Relaxed structures: Cmmm BiTi8O7(010) on P-4m2 AlInP2(100) [zincblende (110)]

4 cells of BiTi8O7(010) on 4 of AlInP2(100), with [10-1] along [010]; the film is strained by +1.3% and −4.4% in the plane and +1.4% along its normal. The learned potential PET-MAD placed the film on the substrate, for up to three pairs of terminations. DFT then relaxed up to 6 Å on each side of the interface, with the rest of the substrate held and the rest of the film rigid, and the same atoms of each slab alone.

The interface (20 Al, 8 Bi, 20 In, 56 O, 40 P and 64 Ti atoms), relaxed in r2SCAN+rVV10:
208
Lattice="-7.9992 0 0 -3.9996 -11.3759 0 0 0 50.4" pbc="T T F"
P -8.002 -9.929 7.324
P -4.002 -9.929 7.324
P -8.002 -4.241 7.324
P -4.002 -4.241 7.324
Al -10.001 -8.902 7.998
Al -6.002 -8.902 7.998
Al -6.002 -3.214 7.998
Al -2.002 -3.214 7.998
In -7.998 -11.355 9.449
In -3.998 -11.355 9.449
In -7.998 -5.667 9.449
In -3.998 -5.667 9.449
P -9.999 -7.213 9.616
P -5.999 -7.213 9.616
P -5.999 -1.525 9.616
P -2 -1.525 9.616
P -7.998 -9.85 11.536
P -3.999 -9.85 11.536
P -7.998 -4.162 11.536
P -3.999 -4.162 11.536
Al -9.998 -8.547 11.593
Al -5.998 -8.547 11.593
Al -5.998 -2.859 11.593
Al -1.998 -2.859 11.593
P -9.999 -7.238 13.565
P -5.999 -7.238 13.565
In -7.999 -5.688 13.565
In -4 -5.688 13.565
P -5.999 -1.55 13.565
P -2 -1.55 13.565
In -4 0 13.565
In 0 0 13.565
P -7.999 -9.826 15.565
P -4 -9.826 15.565
Al -9.999 -8.532 15.565
Al -5.999 -8.532 15.565
P -7.999 -4.138 15.565
P -4 -4.138 15.565
Al -5.999 -2.844 15.565
Al -2 -2.844 15.565
P -9.999 -7.238 17.564
P -5.999 -7.238 17.564
In -7.999 -5.688 17.564
In -4 -5.688 17.564
P -5.999 -1.55 17.564
P -2 -1.55 17.564
In -4 0 17.564
In 0 0 17.564
P -7.999 -9.826 19.564
P -4 -9.826 19.564
Al -9.999 -8.532 19.564
Al -5.999 -8.532 19.564
P -7.999 -4.138 19.564
P -4 -4.138 19.564
Al -5.999 -2.844 19.564
Al -2 -2.844 19.564
P -6.002 -7.186 21.486
P -1.992 -1.536 21.55
In -4.027 -0.058 21.521
P -9.996 -7.215 21.596
In -3.994 -5.67 21.57
In -8.005 -5.626 21.629
P -6.028 -1.593 21.617
In -7.991 -0.002 21.554
P -8.002 -9.811 23.428
Al -6.018 -8.548 23.412
P -3.983 -4.096 23.545
P -4 -9.837 23.579
Al -9.987 -8.551 23.585
Al -2.061 -2.755 23.592
P -8.05 -4.043 23.675
Al -5.96 -2.802 23.704
P -6.029 -6.906 25.041
In -7.96 -0.23 25.379
In -8.268 -5.759 25.536
In -7.903 -10.987 25.626
In -3.871 -5.571 25.596
P -2.123 -1.53 25.614
P -10.122 -7.595 25.745
P -5.75 -1.515 25.785
Bi -5.798 -7.8 27.548
Ti -9.917 -11.072 28.148
Bi -4.735 -10.542 28.201
Ti -2.961 -8.115 28.204
Ti -8.613 -7.208 28.197
O -3.259 -3.43 28.227
Ti -5.008 -2.491 28.22
Ti -2.515 -1.578 28.201
Ti -7.581 -10.064 28.332
O -9.279 -9.14 28.3
Bi -6.727 -4.907 28.281
Ti -9.529 -4.383 28.323
O -2.295 -6.227 28.413
Ti -4.005 -5.263 28.368
Bi -7.78 -2.079 28.436
O -4.218 -0.661 28.401
O -9.981 -11.117 30.229
O -7.528 -10.039 30.314
O -2.987 -8.255 30.257
O -8.523 -7.201 30.252
O -1.551 -4.345 30.298
O -4.964 -2.595 30.271
O -2.521 -1.497 30.284
O -3.971 -5.453 30.352
Ti -11.449 -10.056 31.111
Ti -7.066 -8.25 31.149
Ti -8.044 -5.412 31.13
Ti -6.459 -1.535 31.131
Ti -6.055 -11.09 31.174
O -5.261 -9.142 31.243
Ti -4.441 -7.229 31.177
Ti -5.461 -4.378 31.153
Ti -1.042 -2.545 31.153
O -6.243 -6.345 31.252
O -7.253 -3.478 31.27
O -0.254 -0.6 31.268
Ti -8.778 -10.591 31.719
Ti -9.75 -7.733 31.707
Ti -2.745 -4.89 31.745
Ti -3.754 -2.039 31.712
Ti -5.255 -9.158 33.25
Ti -6.255 -6.314 33.25
Ti -7.255 -3.47 33.25
Ti -0.256 -0.626 33.25
O -8.751 -10.579 33.704
O -9.751 -7.734 33.704
O -2.752 -4.891 33.704
O -3.752 -2.047 33.704
Ti -10.564 -9.676 33.832
Ti -7.939 -8.632 33.833
Ti -3.565 -6.832 33.832
Ti -8.939 -5.788 33.833
Ti -4.564 -3.988 33.832
Ti -1.94 -2.944 33.833
Ti -5.564 -1.144 33.832
Ti -2.94 -0.1 33.833
O -6.475 -9.702 34.728
O -4.035 -8.609 34.721
O -7.475 -6.858 34.728
O -5.035 -5.765 34.721
O -8.475 -4.014 34.728
O -6.035 -2.921 34.721
O -1.476 -1.17 34.728
O -7.035 -0.077 34.721
O -4.751 -10.575 36.739
Ti -6.48 -9.58 36.741
Bi -9.247 -9.153 36.736
Ti -4.011 -8.725 36.735
O -5.751 -7.731 36.739
Ti -7.48 -6.736 36.741
Bi -2.247 -6.309 36.736
Ti -5.011 -5.881 36.735
O -6.751 -4.888 36.739
Ti -8.479 -3.892 36.741
Bi -3.247 -3.465 36.736
Ti -6.011 -3.037 36.735
O -7.751 -2.044 36.739
Ti -1.48 -1.048 36.741
Bi -4.247 -0.621 36.736
Ti -7.011 -0.193 36.735
O -6.489 -9.703 38.743
O -4.016 -8.605 38.738
O -7.489 -6.859 38.743
O -5.015 -5.761 38.738
O -8.489 -4.015 38.743
O -6.015 -2.917 38.738
O -1.49 -1.171 38.743
O -7.015 -0.073 38.738
Ti -10.553 -9.664 39.651
Ti -7.95 -8.64 39.661
Ti -3.554 -6.82 39.651
Ti -8.95 -5.796 39.661
Ti -4.554 -3.976 39.651
Ti -1.951 -2.952 39.661
Ti -5.554 -1.132 39.651
Ti -2.95 -0.108 39.661
O -8.751 -10.574 39.79
O -9.751 -7.73 39.79
O -2.752 -4.886 39.79
O -3.752 -2.042 39.79
Ti -5.248 -9.151 40.176
Ti -6.248 -6.307 40.176
Ti -7.248 -3.463 40.176
Ti -0.248 -0.619 40.176
Ti -8.759 -10.575 41.807
Ti -9.759 -7.731 41.807
Ti -2.759 -4.887 41.807
Ti -3.759 -2.043 41.807
O -5.255 -9.155 42.156
O -6.255 -6.311 42.156
O -7.255 -3.467 42.156
O -0.256 -0.623 42.156
Ti -6.1 -11.108 42.275
Ti -11.41 -10.042 42.275
Ti -7.1 -8.264 42.275
Ti -4.41 -7.198 42.275
Ti -8.1 -5.42 42.275
Ti -5.41 -4.354 42.275
Ti -1.1 -2.576 42.275
Ti -6.41 -1.51 42.275
O -10.054 -11.167 43.093
O -7.46 -9.987 43.089
O -3.055 -8.323 43.093
O -8.46 -7.143 43.089
O -4.055 -5.479 43.093
O -9.46 -4.299 43.089
O -5.055 -2.635 43.093
O -2.46 -1.455 43.089

The strained slab of Cmmm BiTi8O7(010) alone (8 Bi, 56 O and 64 Ti atoms), relaxed in r2SCAN+rVV10:
128
Lattice="-7.9992 0 0 -3.9996 -11.3759 0 0 0 28.8" pbc="T T F"
Bi -5.762 -7.702 6.919
Bi -7.762 -2.014 6.92
Bi -4.761 -10.546 7.231
O -9.265 -9.124 7.177
O -2.259 -6.279 7.176
Bi -6.761 -4.858 7.231
O -3.265 -3.437 7.178
O -4.258 -0.591 7.176
Ti -9.999 -11.048 7.55
Ti -7.523 -10.043 7.549
Ti -3.011 -8.202 7.536
Ti -8.513 -7.201 7.535
Ti -4 -5.361 7.55
Ti -9.523 -4.356 7.549
Ti -5.011 -2.514 7.536
Ti -2.514 -1.513 7.535
O -9.942 -11.093 9.448
O -7.58 -9.997 9.447
O -2.946 -8.24 9.444
O -8.576 -7.164 9.443
O -3.942 -5.405 9.448
O -1.581 -4.309 9.447
O -4.946 -2.553 9.444
O -2.577 -1.476 9.443
Ti -6.049 -11.05 10.285
Ti -11.473 -10.041 10.287
Ti -7.069 -8.209 10.301
Ti -4.453 -7.194 10.302
Ti -8.049 -5.362 10.285
Ti -5.473 -4.353 10.287
Ti -1.069 -2.521 10.301
Ti -6.453 -1.506 10.302
O -5.269 -9.101 10.387
O -6.254 -6.302 10.387
O -7.268 -3.413 10.387
O -0.255 -0.614 10.387
Ti -8.76 -10.546 10.922
Ti -9.761 -7.701 10.918
Ti -2.761 -4.857 10.922
Ti -3.761 -2.013 10.918
Ti -5.264 -9.125 12.422
Ti -6.263 -6.281 12.422
Ti -7.263 -3.437 12.422
Ti -0.264 -0.593 12.422
O -8.76 -10.546 12.876
O -9.76 -7.702 12.876
O -2.76 -4.858 12.876
O -3.76 -2.014 12.876
Ti -10.572 -9.643 13.004
Ti -7.948 -8.599 13.005
Ti -3.573 -6.799 13.004
Ti -8.947 -5.755 13.005
Ti -4.573 -3.955 13.004
Ti -1.948 -2.911 13.005
Ti -5.573 -1.111 13.004
Ti -2.948 -0.067 13.005
O -6.483 -9.669 13.9
O -4.043 -8.576 13.894
O -7.483 -6.825 13.9
O -5.043 -5.733 13.894
O -8.483 -3.981 13.9
O -6.043 -2.889 13.894
O -1.484 -1.137 13.9
O -7.043 -0.045 13.894
O -4.76 -10.543 15.912
Ti -6.488 -9.548 15.914
Bi -9.255 -9.121 15.908
Ti -4.019 -8.693 15.907
O -5.76 -7.699 15.912
Ti -7.488 -6.704 15.914
Bi -2.256 -6.277 15.908
Ti -5.019 -5.849 15.907
O -6.76 -4.855 15.912
Ti -8.488 -3.86 15.914
Bi -3.256 -3.433 15.908
Ti -6.019 -3.005 15.907
O -7.759 -2.011 15.912
Ti -1.489 -1.016 15.914
Bi -4.256 -0.589 15.908
Ti -7.019 -0.161 15.907
O -6.497 -9.671 17.915
O -4.024 -8.572 17.91
O -7.497 -6.827 17.915
O -5.024 -5.728 17.91
O -8.497 -3.983 17.915
O -6.024 -2.885 17.91
O -1.498 -1.139 17.915
O -7.024 -0.041 17.91
Ti -10.561 -9.631 18.824
Ti -7.958 -8.607 18.834
Ti -3.562 -6.787 18.824
Ti -8.958 -5.763 18.834
Ti -4.562 -3.943 18.824
Ti -1.959 -2.92 18.834
Ti -5.562 -1.099 18.824
Ti -2.959 -0.075 18.834
O -8.76 -10.541 18.962
O -9.759 -7.697 18.962
O -2.76 -4.853 18.962
O -3.76 -2.009 18.962
Ti -5.256 -9.119 19.348
Ti -6.256 -6.275 19.348
Ti -7.256 -3.431 19.348
Ti -0.257 -0.587 19.348
Ti -8.767 -10.543 20.979
Ti -9.767 -7.699 20.979
Ti -2.768 -4.855 20.979
Ti -3.768 -2.011 20.979
O -5.264 -9.123 21.328
O -6.264 -6.279 21.328
O -7.264 -3.435 21.328
O -0.264 -0.591 21.328
Ti -6.108 -11.075 21.447
Ti -11.418 -10.01 21.448
Ti -7.108 -8.231 21.447
Ti -4.419 -7.166 21.448
Ti -8.108 -5.387 21.447
Ti -5.419 -4.322 21.448
Ti -1.109 -2.543 21.447
Ti -6.419 -1.478 21.448
O -10.063 -11.134 22.265
O -7.468 -9.954 22.261
O -3.063 -8.29 22.265
O -8.468 -7.11 22.261
O -4.063 -5.446 22.265
O -9.468 -4.266 22.261
O -5.063 -2.602 22.265
O -2.469 -1.422 22.261

The interface (20 Al, 8 Bi, 20 In, 56 O, 40 P and 64 Ti atoms), relaxed in r2SCAN+rVV10:
208
Lattice="-7.9992 0 0 -3.9996 -11.3759 0 0 0 50.4" pbc="T T F"
P -10.004 -7.439 7.468
P -6.004 -7.439 7.468
P -6.004 -1.75 7.468
P -2.005 -1.75 7.468
In -8.005 -6.11 8.05
In -4.005 -6.11 8.05
In -8.005 -0.422 8.05
In -4.005 -0.422 8.05
P -7.999 -9.848 9.605
P -4 -9.848 9.605
Al -9.998 -8.556 9.556
Al -5.999 -8.556 9.556
P -8 -4.16 9.605
P -4 -4.16 9.605
Al -5.999 -2.868 9.556
Al -1.999 -2.868 9.556
P -9.998 -7.271 11.598
P -5.998 -7.271 11.598
In -7.997 -5.705 11.646
In -3.997 -5.705 11.646
P -5.998 -1.583 11.598
P -1.998 -1.583 11.598
In -7.997 -0.018 11.646
In -3.997 -0.018 11.646
P -7.999 -9.826 13.614
P -4 -9.826 13.614
Al -9.999 -8.532 13.614
Al -5.999 -8.532 13.614
P -7.999 -4.138 13.614
P -4 -4.138 13.614
Al -5.999 -2.844 13.614
Al -2 -2.844 13.614
P -9.999 -7.238 15.614
P -5.999 -7.238 15.614
In -7.999 -5.688 15.614
In -4 -5.688 15.614
P -5.999 -1.55 15.614
P -2 -1.55 15.614
In -4 0 15.614
In 0 0 15.614
P -7.999 -9.826 17.613
P -4 -9.826 17.613
Al -9.999 -8.532 17.613
Al -5.999 -8.532 17.613
P -7.999 -4.138 17.613
P -4 -4.138 17.613
Al -5.999 -2.844 17.613
Al -2 -2.844 17.613
P -9.999 -7.238 19.613
P -5.999 -7.238 19.613
In -7.999 -5.688 19.613
In -4 -5.688 19.613
P -5.999 -1.55 19.613
P -2 -1.55 19.613
In -4 0 19.613
In 0 0 19.613
P -7.961 -9.817 21.618
P -3.97 -9.784 21.617
Al -9.959 -8.504 21.626
Al -5.983 -8.514 21.606
P -4.024 -4.159 21.646
Al -6.022 -2.871 21.572
Al -2.011 -2.856 21.597
P -8.02 -4.169 21.653
P -6.001 -1.484 23.46
P -1.908 -1.504 23.542
P -6.018 -7.289 23.648
P -10.011 -7.163 23.605
In -3.992 -0.028 23.597
In -11.96 -11.275 23.654
In -7.936 -5.67 23.715
In -4.043 -5.681 23.701
Al -1.637 -3.005 25.327
Al -6.39 -8.707 25.536
Al -10.34 -8.506 25.512
Al -5.585 -2.582 25.48
P -8.446 -9.96 25.611
P -3.722 -4.096 25.635
P -7.449 -4.07 25.749
P -4.285 -9.912 25.811
Bi -1.949 -1.842 27.837
Ti -9.641 -9.832 27.979
Bi -7.888 -7.536 28.02
O -4.434 -6.274 28.047
Ti -7.099 -2.381 27.975
O -6.435 -0.382 28.039
Ti -5.123 -8.172 28.072
Ti -6.156 -5.274 28.107
Ti -4.844 -1.467 28.13
Ti -4.143 -10.836 28.207
Ti -2.666 -7.187 28.216
Ti -3.742 -4.421 28.165
O -5.426 -3.408 28.267
Bi -6.896 -10.446 28.375
O -3.403 -9.038 28.444
Bi -9.04 -4.777 28.357
O -9.65 -9.94 30.135
O -6.171 -5.327 30.126
O -7.176 -2.451 30.102
O -4.711 -1.392 30.148
O -4.123 -11.048 30.197
O -5.188 -8.131 30.15
O -2.752 -7.079 30.2
O -3.741 -4.207 30.189
Ti -8.216 -10.973 31.044
Ti -5.639 -9.956 31.025
Ti -9.249 -8.145 31.008
Ti -6.646 -7.108 31.008
Ti -2.24 -5.286 31.04
Ti -7.648 -4.253 31.008
Ti -0.621 -1.429 31.035
O -1.454 -3.316 31.149
Ti -3.261 -2.45 31.056
O -7.44 -9.019 31.158
O -8.44 -6.212 31.15
O -2.42 -0.559 31.152
Ti -10.909 -10.441 31.6
Ti -3.956 -7.652 31.612
Ti -4.958 -4.779 31.605
Ti -5.949 -1.943 31.587
Ti -7.444 -9.048 33.133
Ti -8.444 -6.204 33.133
Ti -1.445 -3.36 33.133
Ti -2.444 -0.516 33.133
O -10.94 -10.469 33.588
O -3.941 -7.625 33.588
O -4.941 -4.781 33.588
O -5.941 -1.937 33.588
Ti -9.128 -11.366 33.716
Ti -4.753 -9.566 33.715
Ti -10.128 -8.522 33.716
Ti -5.753 -6.722 33.715
Ti -3.129 -5.678 33.716
Ti -6.753 -3.878 33.715
Ti -4.129 -2.834 33.716
Ti -7.753 -1.034 33.715
O -5.224 -11.343 34.605
O -8.664 -9.592 34.611
O -6.224 -8.499 34.605
O -9.664 -6.748 34.611
O -7.223 -5.655 34.605
O -2.664 -3.904 34.611
O -8.223 -2.811 34.605
O -3.664 -1.06 34.611
O -6.94 -10.466 36.623
Ti -8.668 -9.47 36.625
Bi -3.436 -9.043 36.619
Ti -6.2 -8.615 36.618
O -7.94 -7.622 36.623
Ti -9.668 -6.626 36.625
Bi -4.436 -6.199 36.619
Ti -7.2 -5.771 36.618
O -8.94 -4.778 36.623
Ti -2.669 -3.782 36.625
Bi -5.436 -3.355 36.619
Ti -8.2 -2.928 36.618
O -1.941 -1.934 36.623
Ti -3.669 -0.938 36.625
Bi -6.436 -0.511 36.619
Ti -1.2 -0.084 36.618
O -5.204 -11.339 38.621
O -8.678 -9.594 38.627
O -6.204 -8.495 38.621
O -9.678 -6.75 38.627
O -7.204 -5.651 38.621
O -2.679 -3.905 38.627
O -8.204 -2.807 38.621
O -3.678 -1.062 38.627
Ti -9.139 -11.374 39.545
Ti -4.743 -9.554 39.535
Ti -10.139 -8.53 39.545
Ti -5.743 -6.71 39.535
Ti -3.139 -5.686 39.545
Ti -6.742 -3.866 39.535
Ti -4.139 -2.842 39.545
Ti -7.742 -1.022 39.535
O -10.94 -10.464 39.673
O -3.941 -7.62 39.673
O -4.941 -4.776 39.673
O -5.941 -1.932 39.673
Ti -7.437 -9.041 40.059
Ti -8.437 -6.198 40.059
Ti -1.437 -3.353 40.059
Ti -2.437 -0.509 40.059
Ti -10.948 -10.465 41.691
Ti -3.948 -7.621 41.691
Ti -4.948 -4.777 41.691
Ti -5.948 -1.933 41.691
O -7.444 -9.045 42.039
O -8.444 -6.201 42.039
O -1.445 -3.357 42.039
O -2.445 -0.513 42.039
Ti -8.289 -10.998 42.158
Ti -5.599 -9.932 42.159
Ti -9.289 -8.154 42.158
Ti -6.599 -7.088 42.159
Ti -2.289 -5.31 42.158
Ti -7.599 -4.244 42.159
Ti -3.289 -2.466 42.158
Ti -0.6 -1.4 42.159
O -4.244 -11.057 42.977
O -9.649 -9.877 42.972
O -5.244 -8.213 42.977
O -2.649 -7.033 42.972
O -6.244 -5.369 42.977
O -3.649 -4.189 42.972
O -7.244 -2.525 42.977
O -4.649 -1.345 42.972

The interface (20 Al, 8 Bi, 20 In, 56 O, 40 P and 64 Ti atoms), relaxed in r2SCAN+rVV10:
208
Lattice="-7.9992 0 0 -3.9996 -11.3759 0 0 0 50.4" pbc="T T F"
P -10.004 -7.439 7.579
P -6.004 -7.439 7.579
P -6.004 -1.75 7.579
P -2.005 -1.75 7.579
In -8.005 -6.11 8.162
In -4.005 -6.11 8.162
In -8.005 -0.422 8.162
In -4.005 -0.422 8.162
P -7.999 -9.848 9.717
P -4 -9.848 9.717
Al -9.998 -8.556 9.668
Al -5.999 -8.556 9.668
P -8 -4.16 9.717
P -4 -4.16 9.717
Al -5.999 -2.868 9.668
Al -1.999 -2.868 9.668
P -9.998 -7.271 11.71
P -5.998 -7.271 11.71
P -5.998 -1.583 11.71
P -1.998 -1.583 11.71
In -7.997 -5.705 11.758
In -3.997 -5.705 11.758
In -7.997 -0.018 11.758
In -3.997 -0.018 11.758
P -7.999 -9.826 13.726
P -4 -9.826 13.726
Al -9.999 -8.532 13.726
Al -5.999 -8.532 13.726
P -7.999 -4.138 13.726
P -4 -4.138 13.726
Al -5.999 -2.844 13.726
Al -2 -2.844 13.726
P -9.999 -7.238 15.725
P -5.999 -7.238 15.725
In -7.999 -5.688 15.725
In -4 -5.688 15.725
P -5.999 -1.55 15.725
P -2 -1.55 15.725
In -4 0 15.725
In 0 0 15.725
P -7.999 -9.826 17.725
P -4 -9.826 17.725
Al -9.999 -8.532 17.725
Al -5.999 -8.532 17.725
P -7.999 -4.138 17.725
P -4 -4.138 17.725
Al -5.999 -2.844 17.725
Al -2 -2.844 17.725
P -9.999 -7.238 19.725
P -5.999 -7.238 19.725
In -7.999 -5.688 19.725
In -4 -5.688 19.725
P -5.999 -1.55 19.725
P -2 -1.55 19.725
In -4 0 19.725
In 0 0 19.725
P -8.011 -9.818 21.729
Al -10.015 -8.551 21.675
P -8.008 -4.135 21.69
P -4.032 -4.138 21.741
Al -6.027 -2.836 21.741
Al -2.013 -2.846 21.718
P -3.992 -9.847 21.768
Al -5.991 -8.533 21.759
P -10.04 -7.16 23.571
In -7.984 -5.747 23.625
P -1.996 -1.371 23.594
In -4.13 -0.069 23.665
In -11.901 -11.369 23.817
P -5.99 -7.282 23.822
In -4.014 -5.609 23.814
P -6.03 -1.687 23.829
Al -1.759 -2.724 25.441
P -8.033 -4.152 25.506
Al -9.961 -8.322 25.578
P -8.361 -10.066 25.728
P -4.073 -9.572 25.7
Al -6.388 -8.71 25.731
P -3.703 -4.027 25.777
Al -6.045 -3.025 25.944
O -1.242 -2.345 27.239
O -3.619 -10.045 27.311
O -6.432 -1.688 27.29
O -6.896 -8.272 27.439
O -6.008 -11.117 27.54
O -4.572 -7.057 27.481
O -7.903 -5.699 27.617
O -5.706 -4.161 27.594
Ti -9.352 -4.366 27.809
Ti -10.068 -11.123 28.175
Ti -3.08 -8.143 28.246
Ti -4.122 -5.314 28.159
Ti -7.505 -10.078 28.288
Ti -8.53 -7.29 28.322
O -9.33 -9.209 28.437
O -2.286 -6.196 28.406
Ti -2.485 -1.444 28.397
O -3.261 -3.401 28.513
Ti -5.079 -2.537 28.515
O -4.288 -0.643 28.451
Ti -7.81 -2.083 28.769
Ti -4.791 -10.54 28.858
Ti -5.746 -7.66 28.885
Ti -6.856 -4.889 28.951
Ti -9.313 -9.168 30.409
Ti -2.29 -6.243 30.377
Ti -3.247 -3.477 30.448
Ti -4.305 -0.572 30.457
O -7.801 -2.031 30.793
O -4.777 -10.553 30.852
O -5.793 -7.709 30.885
O -6.793 -4.884 30.932
Ti -6.998 -0.114 30.919
Ti -6.586 -9.646 30.975
Ti -3.983 -8.611 30.978
Ti -7.611 -6.836 31.01
Ti -4.982 -5.773 30.995
Ti -8.592 -3.965 31.035
Ti -6.005 -2.935 31.006
Ti -1.575 -1.104 30.962
O -10.518 -9.706 31.865
O -8.088 -8.637 31.871
O -3.49 -6.828 31.863
O -9.086 -5.781 31.885
O -4.503 -3.965 31.887
O -2.067 -2.863 31.89
O -5.529 -1.145 31.88
O -3.061 -0.066 31.881
O -8.792 -10.56 33.88
Ti -10.52 -9.564 33.882
Bi -5.288 -9.137 33.876
Ti -8.052 -8.71 33.875
O -9.792 -7.716 33.88
Ti -3.521 -6.72 33.882
Bi -6.288 -6.293 33.876
Ti -9.052 -5.865 33.875
O -2.792 -4.872 33.88
Ti -4.521 -3.877 33.882
Bi -7.288 -3.449 33.876
Ti -2.052 -3.022 33.875
O -3.792 -2.028 33.88
Ti -5.521 -1.032 33.882
Bi -0.289 -0.605 33.876
Ti -3.052 -0.178 33.875
O -10.514 -9.688 35.892
O -8.076 -8.593 35.888
O -3.514 -6.845 35.892
O -9.076 -5.749 35.888
O -4.514 -4 35.892
O -2.076 -2.905 35.888
O -5.514 -1.157 35.892
O -3.076 -0.061 35.888
Ti -6.606 -9.658 36.776
Ti -3.983 -8.622 36.787
Ti -7.605 -6.814 36.776
Ti -4.983 -5.778 36.787
Ti -8.605 -3.97 36.776
Ti -5.983 -2.934 36.787
Ti -1.606 -1.126 36.776
Ti -6.983 -0.09 36.787
O -4.793 -10.562 36.909
O -5.793 -7.719 36.909
O -6.793 -4.875 36.909
O -7.793 -2.031 36.909
Ti -9.289 -9.139 37.366
Ti -2.29 -6.295 37.366
Ti -3.289 -3.451 37.366
Ti -4.289 -0.607 37.366
Ti -4.803 -10.565 38.884
Ti -5.803 -7.721 38.884
Ti -6.803 -4.877 38.884
Ti -7.803 -2.033 38.884
O -9.298 -9.142 39.363
O -2.298 -6.298 39.363
O -3.298 -3.454 39.363
O -4.298 -0.61 39.363
Ti -10.095 -11.063 39.455
Ti -7.498 -10.063 39.456
Ti -3.096 -8.219 39.455
Ti -8.498 -7.219 39.456
Ti -4.096 -5.375 39.455
Ti -9.498 -4.375 39.456
Ti -5.096 -2.531 39.455
Ti -2.499 -1.531 39.456
O -6.018 -11.115 40.359
O -3.583 -10.014 40.352
O -7.018 -8.271 40.359
O -4.583 -7.17 40.352
O -8.017 -5.427 40.359
O -5.583 -4.327 40.352
O -1.018 -2.583 40.359
O -6.583 -1.482 40.352
Ti -6.041 -11.048 42.246
Ti -3.562 -10.099 42.24
Ti -7.04 -8.204 42.246
Ti -4.562 -7.255 42.24
Ti -8.04 -5.36 42.246
Ti -5.561 -4.411 42.24
Ti -1.041 -2.516 42.246
Ti -6.561 -1.567 42.24
O -5.303 -9.15 42.546
O -6.303 -6.306 42.546
O -7.303 -3.462 42.546
O -0.304 -0.618 42.546
Bi -8.8 -10.572 42.828
Bi -9.8 -7.728 42.828
Bi -2.801 -4.884 42.828
Bi -3.801 -2.04 42.828

The strained slab of Cmmm BiTi8O7(010) alone (8 Bi, 56 O and 64 Ti atoms), relaxed in r2SCAN+rVV10:
128
Lattice="-7.9992 0 0 -3.9996 -11.3759 0 0 0 28.8" pbc="T T F"
O -6.048 -11.13 6.792
O -3.552 -9.972 6.792
O -7.048 -8.285 6.791
O -4.552 -7.128 6.792
O -8.048 -5.441 6.792
O -5.551 -4.284 6.792
O -1.049 -2.597 6.791
O -6.552 -1.44 6.792
Ti -10.146 -11.079 7.57
Ti -7.453 -10.022 7.569
O -9.3 -9.129 7.582
Ti -3.146 -8.235 7.57
Ti -8.453 -7.179 7.57
O -2.3 -6.285 7.581
Ti -4.146 -5.391 7.57
Ti -9.453 -4.334 7.569
O -3.3 -3.441 7.581
Ti -5.146 -2.547 7.57
Ti -2.454 -1.491 7.569
O -4.3 -0.597 7.582
Ti -4.8 -10.551 8.11
Ti -5.8 -7.707 8.11
Ti -6.8 -4.863 8.11
Ti -7.8 -2.019 8.11
Ti -9.299 -9.128 9.619
Ti -2.3 -6.284 9.619
Ti -3.3 -3.44 9.619
Ti -4.3 -0.596 9.619
O -4.8 -10.55 10.109
O -5.799 -7.706 10.109
O -6.799 -4.862 10.109
O -7.799 -2.018 10.109
Ti -6.605 -9.642 10.228
Ti -3.994 -8.614 10.229
Ti -7.605 -6.798 10.228
Ti -4.994 -5.771 10.229
Ti -8.605 -3.954 10.228
Ti -5.994 -2.927 10.229
Ti -1.605 -1.11 10.228
Ti -6.994 -0.083 10.229
O -10.504 -9.664 11.101
O -8.095 -8.592 11.1
O -3.504 -6.82 11.101
O -9.095 -5.748 11.1
O -4.504 -3.976 11.101
O -2.096 -2.905 11.1
O -5.504 -1.132 11.101
O -3.096 -0.06 11.1
O -8.801 -10.549 13.105
Ti -10.529 -9.554 13.107
Bi -5.297 -9.127 13.102
Ti -8.06 -8.699 13.101
O -9.801 -7.705 13.105
Ti -3.53 -6.71 13.107
Bi -6.297 -6.283 13.102
Ti -9.06 -5.855 13.101
O -2.801 -4.861 13.105
Ti -4.53 -3.866 13.107
Bi -7.297 -3.439 13.102
Ti -2.061 -3.011 13.101
O -3.801 -2.017 13.105
Ti -5.53 -1.022 13.107
Bi -0.297 -0.595 13.102
Ti -3.061 -0.167 13.101
O -10.523 -9.678 15.118
O -8.085 -8.582 15.114
O -3.523 -6.834 15.118
O -9.085 -5.738 15.114
O -4.523 -3.99 15.118
O -2.085 -2.894 15.114
O -5.523 -1.146 15.118
O -3.085 -0.05 15.114
Ti -6.614 -9.647 16.001
Ti -3.992 -8.611 16.013
Ti -7.614 -6.803 16.001
Ti -4.992 -5.767 16.013
Ti -8.614 -3.959 16.001
Ti -5.992 -2.923 16.013
Ti -1.615 -1.115 16.001
Ti -6.992 -0.079 16.013
O -4.802 -10.552 16.135
O -5.801 -7.708 16.135
O -6.801 -4.864 16.135
O -7.801 -2.02 16.135
Ti -9.298 -9.128 16.591
Ti -2.298 -6.284 16.591
Ti -3.298 -3.44 16.591
Ti -4.298 -0.596 16.591
Ti -4.812 -10.555 18.109
Ti -5.812 -7.71 18.109
Ti -6.811 -4.867 18.109
Ti -7.811 -2.022 18.109
O -9.306 -9.131 18.589
O -2.307 -6.287 18.589
O -3.307 -3.443 18.589
O -4.307 -0.6 18.589
Ti -10.104 -11.053 18.68
Ti -7.507 -10.052 18.681
Ti -3.105 -8.209 18.68
Ti -8.507 -7.208 18.681
Ti -4.105 -5.364 18.68
Ti -9.507 -4.364 18.681
Ti -5.105 -2.521 18.68
Ti -2.508 -1.52 18.681
O -6.026 -11.104 19.585
O -3.592 -10.004 19.578
O -7.026 -8.26 19.585
O -4.592 -7.16 19.578
O -8.026 -5.416 19.585
O -5.592 -4.316 19.578
O -1.027 -2.572 19.585
O -6.592 -1.472 19.578
Ti -6.049 -11.037 21.472
Ti -3.571 -10.088 21.466
Ti -7.049 -8.193 21.472
Ti -4.57 -7.244 21.466
Ti -8.049 -5.349 21.472
Ti -5.57 -4.4 21.466
Ti -1.05 -2.505 21.472
Ti -6.57 -1.556 21.466
O -5.312 -9.139 21.771
O -6.312 -6.295 21.771
O -7.312 -3.451 21.771
O -0.313 -0.607 21.771
Bi -8.809 -10.561 22.054
Bi -9.809 -7.717 22.054
Bi -2.81 -4.873 22.054
Bi -3.81 -2.029 22.054
